Relaxed structures from a DFT study of 1,3-dimethylimidazol-2-ylidene adsorbed on amorphous SiO2 with 4.1 F per nm²

They can include metastable forms and reference structures, such as a clean host or a free molecule. Learned potentials proposed many of the starting structures, and made any amorphous part.

A slab (C5F6H14N2O54Si29), relaxed in r2SCAN+rVV10 with the first 34 atoms held:
110
Lattice="12.0481 0 0 -0.1842 12.0409 0 0 0 31" pbc="T T F"
H 6.495 8.504 5
H 1.397 2.37 5.221
H 5.891 4.253 5.189
H 11.44 11.547 5.236
O 0.269 11.591 5.618
O 0.771 2.226 5.933
O 8.161 3.645 6.092
H 10.633 4.226 6.212
Si 6.606 3.958 6.436
Si 6.571 8.685 6.449
Si 0.771 0.764 6.654
O 7.192 10.182 6.744
H 2.94 4.14 6.884
Si 9.444 3.98 7.027
O 5.941 2.668 7.147
O 7.549 7.546 7.092
O 5.076 8.57 7.086
O 2.237 0.405 7.21
O 6.488 5.182 7.481
O 9.145 0.083 7.704
O 11.695 0.874 7.784
O 9.067 5.368 7.81
O 3.884 10.753 7.875
O 9.703 2.679 7.951
Si 7.654 6.183 7.968
Si 7.948 10.878 8
Si 3.326 0.06 8.346
Si 10.2 1.178 8.301
Si 4.285 9.267 8.312
O 8.806 9.659 8.647
O 2.967 8.441 8.835
O 6.863 11.426 9.101
O 5.329 9.28 9.562
O 2.308 11.819 9.685
Si 2.977 4.317 8.317
Si 5.326 2.534 8.649
O 2.939 5.898 8.555
O 4.466 1.167 8.66
O 1.753 3.494 8.982
O 4.349 3.762 8.98
O 7.347 6.471 9.534
Si 2.865 7.041 9.68
O 6.503 2.649 9.771
O 10.311 1.095 9.908
Si 9.208 9.524 10.218
O 11.689 3.294 10.42
Si 1.263 3.309 10.516
O 10.671 10.108 10.495
O 1.61 6.771 10.628
O 4.229 7.069 10.599
O 9.014 3.228 10.701
O 9.055 8.008 10.736
Si 7.114 11.529 10.704
Si 10.427 2.416 10.852
Si 7.586 2.496 10.949
Si 5.009 8.452 10.941
Si 7.71 7.135 10.955
Si 2.011 0.32 11.114
O 7.927 0.921 11.074
O 1.913 1.93 11.115
O 8.168 10.393 11.095
O 0.352 11.826 11.436
O 1.741 4.49 11.454
O 6.466 8.027 11.526
O 5.87 11.383 11.738
Si 11.353 10.688 11.841
O 4.04 9.326 11.913
O 8.044 6.016 12.075
Si 1.6 6.017 12.172
O 2.847 11.747 12.218
O 10.698 1.952 12.371
O 7.085 2.919 12.441
O 0.041 9.43 12.503
O 0.047 5.937 12.798
O 2.013 7.531 12.836
O 10.27 11.393 12.844
Si 3.378 10.397 12.952
H 5.468 6.348 13.088
Si 10.23 0.843 13.431
H 4.072 7.418 13.388
Si 5.917 11.462 13.372
H 0.438 3.731 13.47
Si 8.707 5.762 13.51
Si 1.107 8.681 13.459
H 1.404 2.254 13.642
F 9.303 4.301 13.557
C 2.692 5.17 13.627
Si 7.343 2.04 13.787
C 4.712 6.652 13.807
O 6.175 0.937 13.9
O 8.729 1.219 13.877
O 9.876 6.787 13.905
O 2.199 9.804 13.894
F 7.156 10.644 13.895
O 4.573 10.82 13.955
C 1.153 3.212 14.095
Si 11.47 6.574 14.142
N 2.366 4.005 14.245
N 3.889 5.509 14.16
F 7.578 5.84 14.603
O 0.159 7.954 14.579
F 11.14 0.985 14.711
H 5.203 7.021 14.704
F 7.215 3.007 15.018
H 0.714 3.049 15.077
C 3.35 3.625 15.125
C 4.317 4.568 15.066
F 11.628 5.558 15.344
H 5.266 4.653 15.564
H 3.265 2.731 15.717

A slab (C5F6H14N2O54Si29), relaxed in r2SCAN+rVV10 with the first 34 atoms held:
110
Lattice="12.0481 0 0 -0.1842 12.0409 0 0 0 31" pbc="T T F"
H 6.495 8.504 5
H 1.397 2.37 5.221
H 5.891 4.253 5.189
H 11.44 11.547 5.236
O 0.269 11.591 5.618
O 0.771 2.226 5.933
O 8.161 3.645 6.092
H 10.633 4.226 6.212
Si 6.606 3.958 6.436
Si 6.571 8.685 6.449
Si 0.771 0.764 6.654
O 7.192 10.182 6.744
H 2.94 4.14 6.884
Si 9.444 3.98 7.027
O 5.941 2.668 7.147
O 7.549 7.546 7.092
O 5.076 8.57 7.086
O 2.237 0.405 7.21
O 6.488 5.182 7.481
O 9.145 0.083 7.704
O 11.695 0.874 7.784
O 9.067 5.368 7.81
O 3.884 10.753 7.875
O 9.703 2.679 7.951
Si 7.654 6.183 7.968
Si 7.948 10.878 8
Si 3.326 0.06 8.346
Si 10.2 1.178 8.301
Si 4.285 9.267 8.312
O 8.806 9.659 8.647
O 2.967 8.441 8.835
O 6.863 11.426 9.101
O 5.329 9.28 9.562
O 2.308 11.819 9.685
Si 2.977 4.316 8.317
Si 5.326 2.534 8.649
O 2.939 5.898 8.555
O 4.466 1.167 8.66
O 1.754 3.494 8.983
O 4.35 3.762 8.98
O 7.347 6.471 9.534
Si 2.865 7.041 9.68
O 6.503 2.648 9.771
O 10.311 1.095 9.908
Si 9.208 9.524 10.218
O 11.69 3.294 10.42
Si 1.263 3.308 10.517
O 10.671 10.108 10.495
O 1.61 6.771 10.628
O 4.229 7.069 10.599
O 9.014 3.228 10.701
O 9.056 8.008 10.736
Si 7.114 11.529 10.704
Si 10.427 2.416 10.852
Si 7.586 2.495 10.949
Si 5.009 8.452 10.941
Si 7.711 7.135 10.955
Si 2.011 0.319 11.114
O 7.928 0.921 11.074
O 1.913 1.929 11.115
O 8.168 10.393 11.095
O 0.352 11.826 11.437
O 1.741 4.49 11.455
O 6.467 8.027 11.526
O 5.87 11.382 11.738
Si 11.353 10.688 11.841
O 4.04 9.325 11.913
O 8.045 6.016 12.075
Si 1.6 6.017 12.173
O 2.847 11.747 12.218
O 10.698 1.952 12.371
O 7.085 2.918 12.441
O 0.041 9.429 12.503
O 0.046 5.938 12.797
O 2.013 7.531 12.836
O 10.27 11.392 12.844
Si 3.378 10.397 12.952
H 5.464 6.348 13.089
Si 10.23 0.843 13.431
H 4.072 7.421 13.394
Si 5.918 11.461 13.373
H 0.437 3.731 13.47
Si 8.707 5.762 13.51
Si 1.107 8.681 13.459
H 1.403 2.255 13.645
F 9.303 4.301 13.557
C 2.689 5.171 13.629
Si 7.343 2.04 13.787
C 4.71 6.653 13.81
O 6.176 0.936 13.9
O 8.729 1.218 13.877
O 9.876 6.787 13.905
O 2.2 9.804 13.894
F 7.156 10.643 13.895
O 4.573 10.819 13.955
C 1.15 3.213 14.096
Si 11.47 6.574 14.142
N 2.362 4.007 14.249
N 3.885 5.512 14.165
F 7.578 5.84 14.603
O 0.159 7.954 14.58
F 11.14 0.984 14.711
H 5.204 7.02 14.707
F 7.215 3.006 15.018
H 0.709 3.05 15.077
C 3.343 3.63 15.134
C 4.31 4.573 15.074
F 11.628 5.558 15.344
H 5.258 4.66 15.576
H 3.256 2.737 15.728
